Relaxed point defects in ErCsO2 (P63/mmc)

Each is one defect in a periodic cell, named by the atoms that it adds and removes. Nearby atoms may have rearranged, and its site needn't be the most stable one. Unless it was free, the lattice is the bulk crystal's, which may come from another functional.

One O vacancy (Cs18Er18O35, charge +2), relaxed in r2SCAN:
71
Lattice="10.4712 0 0 5.2356 9.0683 0 0 0 13.6179" pbc="T T T"
Er 3.494 0 0.027
Er 6.982 -0.001 0.026
Er 5.238 3.008 0.015
Er 10.474 6.046 0.028
Er 6.998 6.055 0.017
Er 13.951 6.054 0.015
O 3.481 2.058 1.093
O 6.995 2.057 1.093
O 5.238 5.038 1.06
O 8.698 5.007 1.091
O 12.25 5.007 1.092
O 6.941 8.05 1.092
O 10.473 8.06 1.123
O 14.006 8.05 1.093
Cs 5.244 1.011 3.42
Cs 3.504 4.038 3.403
Cs 6.981 4.039 3.403
Cs 5.242 7.048 3.403
Cs 8.736 7.058 3.422
Cs 12.221 7.059 3.42
Cs 1.773 1.002 3.532
Cs 8.711 1.001 3.534
Cs 10.478 4.06 3.531
O 3.479 2.002 5.685
O 6.994 2.002 5.686
O 10.472 2.014 5.674
O 5.237 5.037 5.691
O 8.743 5.031 5.686
O 12.202 5.032 5.684
O 6.985 8.077 5.686
O 10.472 8.06 5.709
O 13.958 8.077 5.686
Er 0.002 0 6.821
Er 1.747 3.023 6.82
Er 5.238 3.025 6.785
Er 8.728 3.022 6.821
Er 3.495 6.045 6.784
Er 6.981 6.045 6.784
Er 10.474 6.054 6.813
Er 8.735 9.064 6.814
Er 12.211 9.063 6.814
O 1.744 1.011 7.924
O 5.238 1.019 7.916
O 8.733 1.01 7.925
O 3.49 4.029 7.9
O 6.987 4.03 7.902
O 10.474 4.026 7.924
O 8.72 7.048 7.914
O 12.228 7.048 7.916
O 5.239 7.057 7.902
Cs 3.495 2 10.138
Cs 6.97 2.002 10.139
Cs 8.729 5.045 10.138
Cs 12.208 5.044 10.137
Cs 6.992 8.056 10.139
Cs 13.946 8.055 10.138
Cs 5.232 5.032 10.164
Cs 10.468 2.01 10.258
Cs 10.467 8.058 10.276
O 5.239 1.003 12.548
O 3.509 4.04 12.459
O 6.967 4.041 12.46
O 5.239 7.035 12.459
O 8.734 7.056 12.546
O 12.215 7.056 12.547
O 1.67 1.054 12.645
O 8.805 1.052 12.641
O 10.474 3.94 12.646
Er 1.928 3.127 13.488
Er 8.548 3.126 13.486
Er 5.237 8.861 13.487

One O vacancy (Cs18Er18O35, charge +1, atomic moments summing to 0.4 μB), relaxed in r2SCAN:
71
Lattice="10.4712 0 0 5.2356 9.0683 0 0 0 13.6179" pbc="T T T"
Er 3.493 0 0.011
Er 6.982 0 0.012
Er 5.238 3.01 0.006
Er 10.474 6.046 0.011
Er 6.995 6.052 0.008
Er 13.953 6.052 0.006
O 3.497 2.037 1.095
O 6.977 2.037 1.095
O 5.238 5.038 1.077
O 8.703 5.031 1.091
O 12.24 5.032 1.094
O 6.964 8.042 1.091
O 13.98 8.044 1.094
O 10.472 8.06 1.114
Cs 5.243 1.011 3.408
Cs 3.501 4.036 3.4
Cs 6.985 4.036 3.401
Cs 5.243 7.054 3.401
Cs 8.734 7.058 3.412
Cs 12.223 7.058 3.408
Cs 1.77 1.002 3.482
Cs 8.716 1.002 3.481
Cs 10.479 4.055 3.482
O 3.487 2.013 5.697
O 6.987 2.013 5.697
O 10.473 2.015 5.694
O 5.237 5.037 5.694
O 8.731 5.034 5.696
O 12.214 5.034 5.696
O 6.981 8.065 5.697
O 10.472 8.06 5.702
O 13.964 8.065 5.697
Er 0.002 0 6.818
Er 1.747 3.023 6.817
Er 5.238 3.025 6.792
Er 8.728 3.023 6.818
Er 3.495 6.045 6.792
Er 6.981 6.045 6.792
Er 10.473 6.051 6.809
Er 8.733 9.066 6.809
Er 12.214 9.066 6.809
O 1.75 1.008 7.923
O 5.238 1.013 7.915
O 8.728 1.008 7.922
O 3.493 4.031 7.914
O 6.985 4.031 7.915
O 10.474 4.034 7.923
O 5.239 7.055 7.914
O 8.725 7.052 7.914
O 12.224 7.051 7.915
Cs 3.49 2.004 10.166
Cs 6.977 2.003 10.168
Cs 10.469 2.01 10.25
Cs 5.233 5.034 10.189
Cs 8.729 5.039 10.167
Cs 12.209 5.039 10.166
Cs 6.986 8.058 10.168
Cs 13.951 8.058 10.168
Cs 10.469 8.057 10.252
O 5.238 1.003 12.522
O 3.488 4.027 12.488
O 6.986 4.024 12.486
O 5.235 7.059 12.485
O 8.732 7.056 12.521
O 12.215 7.056 12.521
O 1.703 1.035 12.581
O 8.772 1.033 12.579
O 10.474 3.978 12.581
Er 1.86 3.088 13.54
Er 8.616 3.088 13.54
Er 5.238 8.939 13.539

One Cs vacancy (Cs17Er18O36, charge -1), loosely relaxed in r2SCAN:
71
Lattice="10.4712 0 0 5.2356 9.0683 0 0 0 13.6179" pbc="T T T"
Er 3.49 0.001 0.007
Er 10.469 6.047 0.012
Er 12.214 9.066 0.008
O 3.494 2.02 1.118
O 6.973 2.022 1.118
O 10.472 2.016 1.104
O 5.235 5.037 1.1
O 8.717 5.041 1.117
O 12.225 5.035 1.116
O 6.979 8.051 1.116
O 10.469 8.062 1.136
O 13.961 8.05 1.12
Cs 1.743 1.01 3.402
Cs 5.238 1.027 3.399
Cs 8.736 1.016 3.399
Cs 3.505 4.04 3.398
Cs 6.979 4.043 3.396
Cs 10.472 4.035 3.401
Cs 5.243 7.048 3.396
Cs 8.718 7.046 3.398
Cs 12.225 7.041 3.397
O 3.493 2.024 5.687
O 6.972 2.027 5.686
O 10.468 2.016 5.694
O 5.235 5.04 5.705
O 8.713 5.041 5.686
O 12.226 5.04 5.689
O 6.976 8.05 5.686
O 13.962 8.05 5.684
O 10.468 8.062 5.668
Er 3.489 0.001 6.794
Er 6.98 0.001 6.794
Er 10.471 0.015 6.83
Er 5.235 3.021 6.812
Er 8.739 3.018 6.835
Er 12.203 3.015 6.834
Er 6.985 6.05 6.815
Er 10.469 6.046 6.792
Er 13.959 6.048 6.814
O 1.77 0.993 7.864
O 5.234 1.005 7.904
O 8.7 0.994 7.861
O 3.486 4.03 7.915
O 6.981 4.03 7.913
O 10.47 4.065 7.865
O 5.235 7.06 7.913
O 8.731 7.059 7.907
O 12.211 7.058 7.903
Cs 3.382 2.008 10.216
Cs 7.081 2.009 10.21
Cs 8.772 4.95 10.209
Cs 5.233 5.038 10.208
Cs 12.161 4.951 10.215
Cs 6.939 8.149 10.213
Cs 10.473 8.059 10.217
Cs 13.997 8.148 10.213
O 5.236 1.004 12.516
O 3.492 4.032 12.507
O 6.979 4.029 12.508
O 5.236 7.052 12.508
O 8.73 7.052 12.515
O 12.214 7.055 12.517
O 1.769 0.988 12.557
O 8.699 0.993 12.56
O 10.469 4.063 12.558
Er 10.469 0.012 13.589
Er 5.233 3.018 13.613
Er 8.733 3.016 13.588
Er 12.206 3.017 13.581
Er 6.983 6.048 13.612
Er 13.957 6.049 13.614

One Er vacancy (Cs18Er17O36, charge -3), relaxed in r2SCAN:
71
Lattice="10.4712 0 0 5.2356 9.0683 0 0 0 13.6179" pbc="T T T"
Er 3.444 0.002 0.001
Er 1.722 2.984 0.001
Er 10.47 6.046 0.024
O 8.739 5.046 1.094
O 12.205 5.046 1.093
O 10.471 8.047 1.093
O 3.497 2.018 1.171
O 6.975 2.018 1.168
O 5.235 5.032 1.166
O 10.471 2.361 1.259
O 7.279 7.888 1.256
O 13.66 7.886 1.255
Cs 1.724 0.999 3.226
Cs 8.764 0.997 3.201
Cs 5.242 7.104 3.182
Cs 5.244 0.999 3.366
Cs 3.485 4.048 3.366
Cs 6.999 4.047 3.371
Cs 10.477 4.066 3.4
Cs 8.756 7.048 3.401
Cs 12.196 7.047 3.4
O 3.487 2.017 5.688
O 6.979 2.018 5.688
O 10.47 2.021 5.711
O 5.234 5.039 5.687
O 8.724 5.04 5.727
O 12.215 5.039 5.727
O 6.982 8.063 5.711
O 10.469 8.063 5.727
O 13.957 8.062 5.709
Er 3.478 0.002 6.806
Er 6.99 0.002 6.803
Er 10.47 0.002 6.805
Er 5.234 3.026 6.79
Er 8.73 3.016 6.805
Er 12.21 3.016 6.807
Er 10.47 6.048 6.82
Er 6.973 6.058 6.803
Er 13.966 6.058 6.8
O 1.748 1.013 7.9
O 5.235 1.01 7.881
O 8.721 1.012 7.9
O 3.489 4.035 7.881
O 6.981 4.035 7.882
O 10.47 4.033 7.922
O 5.234 7.052 7.898
O 8.725 7.055 7.921
O 12.217 7.057 7.92
Cs 3.512 2.027 10.211
Cs 6.945 2.027 10.213
Cs 5.228 5.003 10.209
Cs 8.705 5.026 10.24
Cs 12.22 5.024 10.243
Cs 10.46 8.072 10.245
Cs 10.463 1.967 10.422
Cs 6.937 8.077 10.42
Cs 13.982 8.073 10.386
O 2.049 1.183 12.357
O 8.426 1.182 12.355
O 10.472 4.036 12.446
O 5.236 6.706 12.353
O 8.732 7.05 12.444
O 12.211 7.05 12.44
O 5.235 1.02 12.52
O 3.502 4.024 12.519
O 6.969 4.024 12.519
Er 7.027 0 13.614
Er 5.235 3.024 13.587
Er 8.749 2.983 13.617
Er 6.958 6.084 13.614
Er 13.982 6.086 13.61

One Er vacancy (Cs18Er17O36, charge -2, atomic moments summing to 0.8 μB), loosely relaxed in r2SCAN:
71
Lattice="10.4712 0 0 5.2356 9.0683 0 0 0 13.6179" pbc="T T T"
Er 3.481 0.003 0.004
Er 1.741 3.015 0.004
Er 10.472 6.049 0.013
O 8.738 5.044 1.091
O 12.206 5.047 1.093
O 10.475 8.051 1.092
O 3.493 2.018 1.163
O 6.979 2.017 1.153
O 10.469 2.354 1.249
O 5.236 5.036 1.151
O 7.27 7.892 1.248
O 13.675 7.895 1.243
Cs 8.753 1.002 3.237
Cs 5.235 7.085 3.225
Cs 1.731 1.008 3.277
Cs 5.244 1.008 3.383
Cs 3.49 4.047 3.384
Cs 6.99 4.042 3.388
Cs 10.475 4.058 3.427
Cs 8.75 7.046 3.428
Cs 12.203 7.047 3.418
O 3.486 2.016 5.688
O 6.981 2.017 5.687
O 10.469 2.021 5.709
O 5.235 5.041 5.686
O 8.725 5.039 5.721
O 12.213 5.039 5.722
O 6.982 8.062 5.706
O 10.468 8.061 5.722
O 13.957 8.063 5.705
Er 3.478 0.002 6.807
Er 6.989 0.002 6.803
Er 10.47 0.002 6.804
Er 5.234 3.026 6.785
Er 8.729 3.017 6.807
Er 12.211 3.016 6.808
Er 10.469 6.048 6.822
Er 6.975 6.057 6.804
Er 13.965 6.056 6.799
O 1.746 1.011 7.906
O 5.234 1.012 7.89
O 8.722 1.01 7.903
O 3.491 4.033 7.889
O 6.978 4.034 7.89
O 10.47 4.032 7.923
O 5.233 7.053 7.902
O 8.724 7.056 7.924
O 12.219 7.056 7.921
Cs 3.493 2.019 10.187
Cs 6.962 2.017 10.19
Cs 5.227 5.019 10.188
Cs 8.72 5.031 10.223
Cs 12.211 5.031 10.229
Cs 10.467 8.059 10.229
Cs 13.969 8.066 10.342
Cs 10.46 1.991 10.377
Cs 6.951 8.065 10.37
O 2.029 1.173 12.372
O 8.438 1.176 12.359
O 5.236 6.72 12.362
O 5.234 1.019 12.519
O 3.5 4.023 12.519
O 6.967 4.023 12.514
O 10.474 4.034 12.46
O 8.73 7.056 12.457
O 12.215 7.054 12.454
Er 7.001 0.002 13.611
Er 5.234 3.023 13.6
Er 8.73 3.007 13.608
Er 6.974 6.056 13.609
Er 13.967 6.062 13.613

One interstitial O atom (Cs18Er18O37, charge -2), loosely relaxed in r2SCAN:
73
Lattice="10.4712 0 0 5.2356 9.0683 0 0 0 13.6179" pbc="T T T"
Er 3.501 0.033 0.392
O 3.493 2.281 0.983
O 6.785 7.97 1.008
O 10.679 7.966 0.987
O 7.015 2.064 1.067
O 10.445 2.065 1.072
O 8.733 5.027 1.073
O 5.237 5.065 1.084
O 12.22 5.066 1.084
O 13.964 8.084 1.086
O 3.52 0.047 2.456
Cs 3.485 4.013 3.325
Cs 5.235 7.074 3.331
Cs 12.185 7.089 3.329
Cs 8.733 1.028 3.379
Cs 6.978 4.07 3.385
Cs 10.476 4.058 3.384
Cs 1.605 1.077 3.51
Cs 5.389 1.117 3.521
Cs 8.696 6.939 3.508
O 5.248 5.056 5.719
O 12.198 5.055 5.719
O 13.958 8.106 5.721
O 3.488 2.057 5.78
O 7.013 2.061 5.824
O 10.439 2.061 5.814
O 8.727 5.029 5.813
O 6.961 8.076 5.785
O 10.483 8.076 5.782
Er 3.489 0.027 6.83
Er 12.218 3.049 6.848
Er 5.231 3.052 6.848
Er 13.958 6.07 6.783
Er 6.977 0.025 6.851
Er 10.47 0.024 6.852
Er 8.725 3.05 6.873
Er 6.978 6.071 6.852
Er 10.472 6.073 6.851
O 3.489 4.081 7.934
O 5.214 7.068 7.932
O 12.237 7.069 7.933
O 1.746 1.034 7.959
O 5.23 1.034 7.961
O 8.726 1.008 7.983
O 6.958 4.071 7.984
O 10.494 4.069 7.982
O 8.725 7.082 7.958
Cs 6.977 2.034 10.227
Cs 10.471 2.035 10.227
Cs 5.231 5.061 10.201
Cs 8.726 5.067 10.228
Cs 12.212 5.068 10.196
Cs 13.957 8.082 10.2
Cs 3.487 2.025 10.316
Cs 6.991 8.092 10.322
Cs 10.461 8.088 10.316
O 8.733 1.04 12.44
O 3.494 4.11 12.409
O 6.992 4.055 12.438
O 10.469 4.052 12.435
O 5.203 7.061 12.424
O 12.265 7.058 12.415
O 1.719 1.051 12.534
O 5.27 1.051 12.53
O 8.729 7.042 12.53
Er 6.989 0.026 13.575
Er 10.474 0.025 13.58
Er 8.73 3.049 13.584
Er 5.241 3.055 13.572
Er 12.218 3.054 13.575
Er 6.985 6.072 13.576
Er 10.476 6.068 13.574
Er 13.962 6.068 13.569

One interstitial O atom (Cs18Er18O37, charge -1, atomic moments summing to 0.9 μB), loosely relaxed in r2SCAN:
73
Lattice="10.4712 0 0 5.2356 9.0683 0 0 0 13.6179" pbc="T T T"
Er 6.931 6.109 0.001
Er 3.457 0.057 0.1
O 3.42 2.264 1.043
O 6.747 8.049 1.042
O 6.973 2.078 1.087
O 10.426 2.076 1.08
O 5.196 5.092 1.105
O 8.698 5.063 1.094
O 12.182 5.084 1.089
O 10.673 7.989 1.05
O 13.933 8.117 1.085
O 9.068 8.877 2.142
Cs 1.803 1 3.346
Cs 8.788 1.034 3.397
Cs 6.983 4.047 3.358
Cs 10.509 4.006 3.392
Cs 3.485 4.074 3.367
Cs 5.217 7.082 3.354
Cs 12.158 7.121 3.363
Cs 5.37 1.177 3.594
Cs 8.672 6.904 3.632
O 10.483 2.029 5.747
O 5.273 5.037 5.724
O 12.219 5.047 5.72
O 13.974 8.085 5.719
O 3.516 2.027 5.764
O 7.038 2.032 5.811
O 8.756 5.006 5.814
O 6.998 8.061 5.767
O 10.493 8.066 5.773
Er 0.025 0.006 6.825
Er 1.77 3.03 6.826
Er 3.51 6.055 6.796
Er 3.513 0.007 6.857
Er 7.006 0.004 6.859
Er 5.256 3.039 6.854
Er 8.752 3.027 6.861
Er 6.994 6.049 6.861
Er 10.498 6.049 6.866
O 1.759 1.022 7.948
O 3.51 4.056 7.933
O 5.241 7.057 7.935
O 12.255 7.052 7.946
O 5.254 1.021 7.967
O 8.76 0.996 7.971
O 6.986 4.047 7.982
O 10.517 4.037 7.973
O 8.743 7.062 7.971
Cs 6.968 2.04 10.239
Cs 10.457 2.041 10.226
Cs 5.216 5.074 10.24
Cs 8.714 5.071 10.245
Cs 12.204 5.071 10.211
Cs 13.947 8.084 10.207
Cs 3.477 2.034 10.261
Cs 6.973 8.094 10.264
Cs 10.451 8.091 10.291
O 3.463 4.114 12.447
O 5.179 7.084 12.448
O 1.708 1.064 12.517
O 5.2 1.06 12.545
O 8.679 1.076 12.462
O 6.945 4.085 12.483
O 10.422 4.092 12.465
O 12.202 7.095 12.46
O 8.693 7.111 12.554
Er 10.431 0.049 13.582
Er 6.981 0.071 13.589
Er 5.185 3.085 13.614
Er 8.684 3.082 13.603
Er 12.185 3.083 13.587
Er 10.439 6.064 13.599
Er 13.918 6.103 13.585

One interstitial Cs atom (Cs19Er18O36, charge +1), loosely relaxed in r2SCAN:
73
Lattice="10.4712 0 0 5.2356 9.0683 0 0 0 13.6179" pbc="T T T"
O 13.792 7.961 0.665
O 10.484 2.006 0.943
O 6.98 8.075 0.941
O 6.994 1.965 1.015
O 8.726 5.036 1.048
O 5.201 5.071 1.017
O 3.502 2.02 1.077
O 12.235 5.025 1.051
O 10.471 8.082 1.051
Cs 15.265 8.808 2.303
Cs 7.025 4.052 2.931
Cs 5.317 1.032 3.261
Cs 3.55 4.088 3.26
Cs 10.553 4.085 3.324
Cs 8.812 7.097 3.324
Cs 12.366 7.14 3.407
Cs 2.009 1.16 3.746
Cs 8.509 1.531 4.197
Cs 5.576 6.605 4.2
O 8.68 5.01 5.723
O 12.241 5.048 5.701
O 10.494 8.073 5.701
O 14.002 8.082 5.716
O 3.524 2.032 5.828
O 10.536 2.037 5.795
O 7.034 8.102 5.796
O 6.865 2.037 5.978
O 5.199 4.924 5.979
Er 10.48 6.048 6.78
Er 0.027 0.013 6.898
Er 5.187 2.993 6.944
Er 12.227 3.05 6.874
Er 13.925 6.013 6.913
Er 12.172 9.05 6.913
Er 8.757 9.06 6.874
Er 8.719 3.096 6.98
Er 7.044 5.999 6.981
O 8.746 1.008 7.943
O 10.467 4.071 7.933
O 8.761 7.026 7.933
O 12.194 7.038 7.926
O 5.247 7.068 7.944
O 5.225 0.921 8.024
O 1.759 1.014 7.961
O 3.411 4.061 8.024
O 7.059 4.074 8.068
Cs 10.471 2.041 10.117
Cs 7.006 8.043 10.116
Cs 13.926 8.036 10.121
Cs 3.478 2.005 10.215
Cs 6.964 2.008 10.221
Cs 5.224 5.022 10.222
Cs 12.184 5.022 10.214
Cs 10.444 8.036 10.214
Cs 8.734 5.039 10.305
O 8.735 1.046 12.339
O 5.275 7.039 12.339
O 1.777 1.025 12.367
O 5.187 1.031 12.435
O 3.489 3.975 12.435
O 12.113 6.991 12.365
O 6.974 4.025 12.481
O 10.474 4.027 12.478
O 8.726 7.056 12.478
Er 0.044 0.023 13.133
Er 5.217 3.01 13.518
Er 8.744 3 13.533
Er 13.918 5.991 13.467
Er 6.971 6.07 13.532
Er 12.149 9.055 13.466
Er 3.487 0 13.574
Er 1.744 3.017 13.575
Er 10.466 6.042 13.56

One interstitial Er atom (Cs18Er19O36, charge +3), loosely relaxed in r2SCAN:
73
Lattice="10.4712 0 0 5.2356 9.0683 0 0 0 13.6179" pbc="T T T"
O 12.214 5.01 1.018
O 10.447 8.075 1.021
O 13.984 8.074 1.019
O 3.508 2.017 1.122
O 6.981 2.018 1.06
O 10.46 2.03 1.119
O 5.237 5.035 1.06
O 8.722 5.036 1.059
O 6.977 8.041 1.124
Er 1.746 1.006 1.42
Cs 5.242 1.015 3.421
Cs 8.731 1.015 3.42
Cs 3.497 4.036 3.422
Cs 6.981 4.032 3.434
Cs 10.47 4.034 3.428
Cs 5.238 7.051 3.421
Cs 8.726 7.05 3.426
Cs 12.219 7.051 3.428
Cs 1.746 1.011 4.239
O 6.981 2.017 5.702
O 5.238 5.037 5.701
O 8.722 5.036 5.701
O 12.215 5.019 5.704
O 10.454 8.07 5.703
O 13.977 8.071 5.704
O 3.506 2.023 5.785
O 10.454 2.021 5.791
O 6.978 8.043 5.791
Er 6.98 0.005 6.791
Er 5.256 3.035 6.819
Er 8.704 3.036 6.823
Er 3.495 6.043 6.79
Er 6.981 6.021 6.823
Er 10.466 6.044 6.791
Er 12.218 3.085 6.919
Er 8.781 9.038 6.92
Er 15.651 9.036 6.922
O 5.25 1.003 7.944
O 8.712 1.003 7.945
O 3.493 4.047 7.944
O 6.979 4.03 7.921
O 10.472 4.046 7.943
O 5.224 7.044 7.946
O 8.739 7.046 7.944
O 12.217 7.053 7.891
O 1.747 1.009 7.966
Cs 3.49 2.016 10.141
Cs 10.457 2.018 10.143
Cs 12.209 5.07 10.116
Cs 6.974 8.048 10.144
Cs 10.5 8.038 10.116
Cs 13.926 8.042 10.117
Cs 6.982 2.014 10.18
Cs 5.236 5.036 10.181
Cs 8.722 5.031 10.179
O 5.278 1.018 12.441
O 8.685 1.018 12.445
O 3.519 4.06 12.444
O 10.441 4.064 12.442
O 5.223 7.01 12.442
O 8.738 7.012 12.443
O 6.979 4.029 12.527
O 12.217 7.053 12.523
O 1.744 1.005 12.81
Er 12.213 3.3 13.306
Er 8.968 8.931 13.307
Er 15.467 8.926 13.307
Er 6.979 0.001 13.597
Er 5.283 3.051 13.601
Er 8.674 3.052 13.601
Er 3.491 6.042 13.597
Er 6.979 5.989 13.602
Er 10.466 6.046 13.597

One interstitial Er atom (Cs18Er19O36, charge +2, atomic moments summing to 0.6 μB), loosely relaxed in r2SCAN:
73
Lattice="10.4712 0 0 5.2356 9.0683 0 0 0 13.6179" pbc="T T T"
O 10.395 2.051 0.91
O 6.942 2.033 1.039
O 8.681 5.045 1.039
O 12.173 5.022 1.006
O 10.418 8.079 1.032
O 13.948 8.092 1.002
O 3.425 2.039 1.143
O 5.196 5.05 1.069
O 6.915 8.064 1.102
Er 1.647 1.03 1.539
Cs 5.326 0.998 3.425
Cs 8.794 1.004 3.379
Cs 3.523 4.028 3.441
Cs 7.022 4.018 3.447
Cs 10.549 3.955 3.398
Cs 8.783 7.009 3.381
Cs 12.249 7.047 3.43
Cs 5.276 7.07 3.449
Cs 2.043 0.875 4.295
O 7.006 2.021 5.723
O 5.272 5.026 5.731
O 8.744 5.024 5.713
O 12.246 5.022 5.711
O 10.477 8.07 5.71
O 13.996 8.057 5.712
O 10.505 1.998 5.784
O 6.968 7.971 5.845
O 3.579 2.091 5.864
Er 7.012 0 6.788
Er 8.753 3.019 6.808
Er 3.52 6.039 6.808
Er 7.006 6.008 6.846
Er 10.495 6.035 6.784
Er 5.293 3.039 6.858
Er 1.775 3.071 6.902
Er 5.217 9.036 6.897
Er 8.819 9.027 6.944
O 8.736 0.996 7.942
O 7.032 4.017 7.949
O 10.495 4.046 7.94
O 12.233 7.053 7.893
O 1.778 1.001 7.964
O 5.282 0.98 7.964
O 3.51 4.064 7.975
O 5.233 7.037 7.969
O 8.78 7.043 7.957
Cs 3.489 2.02 10.15
Cs 10.446 2.021 10.116
Cs 12.205 5.076 10.103
Cs 6.97 8.049 10.142
Cs 10.489 8.042 10.142
Cs 13.915 8.038 10.095
Cs 6.96 2.021 10.176
Cs 5.225 5.033 10.195
Cs 8.706 5.04 10.17
O 8.616 1.017 12.398
O 3.478 4.062 12.447
O 10.403 4.105 12.4
O 5.186 7.023 12.433
O 5.212 1.029 12.461
O 6.908 4.052 12.512
O 8.693 7.044 12.453
O 12.179 7.065 12.509
O 1.715 1.011 12.741
Er 12.145 3.274 13.302
Er 15.44 8.974 13.283
Er 8.871 8.968 13.362
Er 6.935 0.01 13.591
Er 5.224 3.06 13.606
Er 8.635 3.062 13.565
Er 6.93 6.012 13.598
Er 10.429 6.061 13.588
Er 13.92 6.055 13.594

O in place of one Cs atom (Cs17Er18O37, charge -1), loosely relaxed in r2SCAN:
72
Lattice="10.4712 0 0 5.2356 9.0683 0 0 0 13.6179" pbc="T T T"
Er 3.497 0.011 0.015
Er 6.991 0.009 0.029
Er 10.476 0.025 0.008
Er 5.244 3.03 0.019
Er 8.747 3.024 0.012
Er 3.497 6.053 0.016
Er 6.993 6.055 0.021
Er 10.479 6.051 0.014
O 3.502 2.029 1.135
O 6.977 2.031 1.146
O 10.487 2.029 1.138
O 5.243 5.047 1.125
O 12.23 5.047 1.133
O 8.729 5.054 1.148
O 6.993 8.06 1.145
O 13.97 8.052 1.145
O 10.471 8.063 1.15
Cs 1.751 1.015 3.408
Cs 5.241 1.023 3.367
Cs 3.51 4.037 3.414
Cs 6.997 4.035 3.444
Cs 10.488 4.03 3.418
Cs 12.235 7.045 3.365
Cs 5.252 7.065 3.435
Cs 8.727 7.054 3.393
Cs 8.749 1.013 3.469
O 10.483 8.051 5.622
O 3.517 2.038 5.675
O 6.991 2.016 5.698
O 5.263 5.039 5.722
O 8.722 4.991 5.727
O 12.26 5.035 5.674
O 6.952 8.063 5.729
O 13.98 8.054 5.706
O 10.451 1.993 5.759
Er 12.127 9.009 6.714
Er 3.496 0.002 6.781
Er 5.267 3.007 6.813
Er 6.997 6.038 6.842
Er 10.486 6.027 6.785
Er 3.506 6.054 6.814
Er 0.056 0.021 6.905
Er 1.77 3.025 6.854
Er 8.795 3.042 6.918
O 8.456 0.882 7.903
O 1.885 1.002 7.859
O 5.236 0.98 7.881
O 3.513 4.031 7.923
O 7.004 4.024 7.949
O 10.538 4.131 7.866
O 12.203 7.048 7.878
O 5.25 7.058 7.944
O 8.75 7.055 7.894
O 9.642 1.452 8.604
Cs 3.407 2.025 10.218
Cs 8.801 4.941 10.248
Cs 12.18 4.943 10.218
Cs 5.26 5.049 10.238
Cs 10.476 8.056 10.186
Cs 6.917 8.195 10.236
Cs 7.1 2.011 10.276
Cs 14 8.138 10.26
O 5.248 1.013 12.537
O 3.502 4.04 12.527
O 6.995 4.038 12.54
O 5.245 7.067 12.54
O 8.733 7.064 12.529
O 12.223 7.065 12.539
O 1.775 0.999 12.581
O 8.708 1.001 12.602
O 10.474 4.066 12.581
Er 12.214 3.025 13.6

O in place of one Cs atom (Cs17Er18O37, charge -3), loosely relaxed in r2SCAN:
72
Lattice="10.4712 0 0 5.2356 9.0683 0 0 0 13.6179" pbc="T T T"
Er 8.735 2.991 0.014
Er 3.492 6.012 0.043
Er 6.984 6.021 0.044
Er 10.47 6.021 0.027
Er 8.73 9.048 0.04
Er 12.218 9.041 0.043
Er 5.242 9.054 0.019
O 3.507 2.022 1.135
O 6.956 2.014 1.149
O 5.23 4.997 1.126
O 12.224 4.997 1.139
O 10.482 2.008 1.152
O 8.726 5.003 1.156
O 6.99 8.024 1.163
O 10.469 8.036 1.164
O 13.961 8.007 1.168
Cs 5.217 1.04 3.358
Cs 10.47 4.048 3.383
Cs 3.486 4.071 3.39
Cs 6.962 4.077 3.369
Cs 8.712 7.076 3.393
Cs 12.205 7.06 3.382
Cs 1.715 1.032 3.517
Cs 8.738 1.028 3.528
Cs 5.221 7.117 3.523
O 6.866 2.133 5.535
O 3.506 2.124 5.592
O 8.696 5.131 5.612
O 13.796 8.009 5.609
O 7.077 8.054 5.639
O 10.434 8.088 5.579
O 10.476 2.168 5.697
O 5.206 5.111 5.665
O 12.202 5.104 5.653
Er 6.919 0.037 6.696
Er 3.484 0.05 6.725
Er 8.698 3.136 6.722
Er 5.226 3.075 6.776
Er 12.203 3.101 6.772
Er 10.445 6.111 6.764
Er 13.939 6.137 6.782
Er 6.949 6.155 6.78
Er 10.439 0.238 7.455
O 8.482 1.16 7.584
O 5.218 1.066 7.842
O 1.953 1.152 7.766
O 10.417 4.145 7.838
O 3.473 4.096 7.907
O 6.98 4.113 7.853
O 5.215 7.049 7.898
O 8.738 7.121 7.888
O 12.155 7.116 7.877
O 10.295 0.618 9.504
Cs 7.896 1.917 10.145
Cs 3.265 1.948 10.159
Cs 5.32 4.753 10.179
Cs 12.067 4.83 10.203
Cs 8.764 5.13 10.192
Cs 10.573 8.226 10.158
Cs 13.989 7.749 10.317
Cs 6.925 8.069 10.31
O 3.481 4.011 12.518
O 1.785 0.964 12.643
O 5.24 0.973 12.557
O 7.006 4.023 12.554
O 10.455 4.031 12.577
O 5.248 7.001 12.596
O 8.745 7.027 12.59
O 12.193 7.02 12.591
O 8.708 0.944 12.698
Er 1.738 2.98 13.614
Er 5.245 2.986 13.592
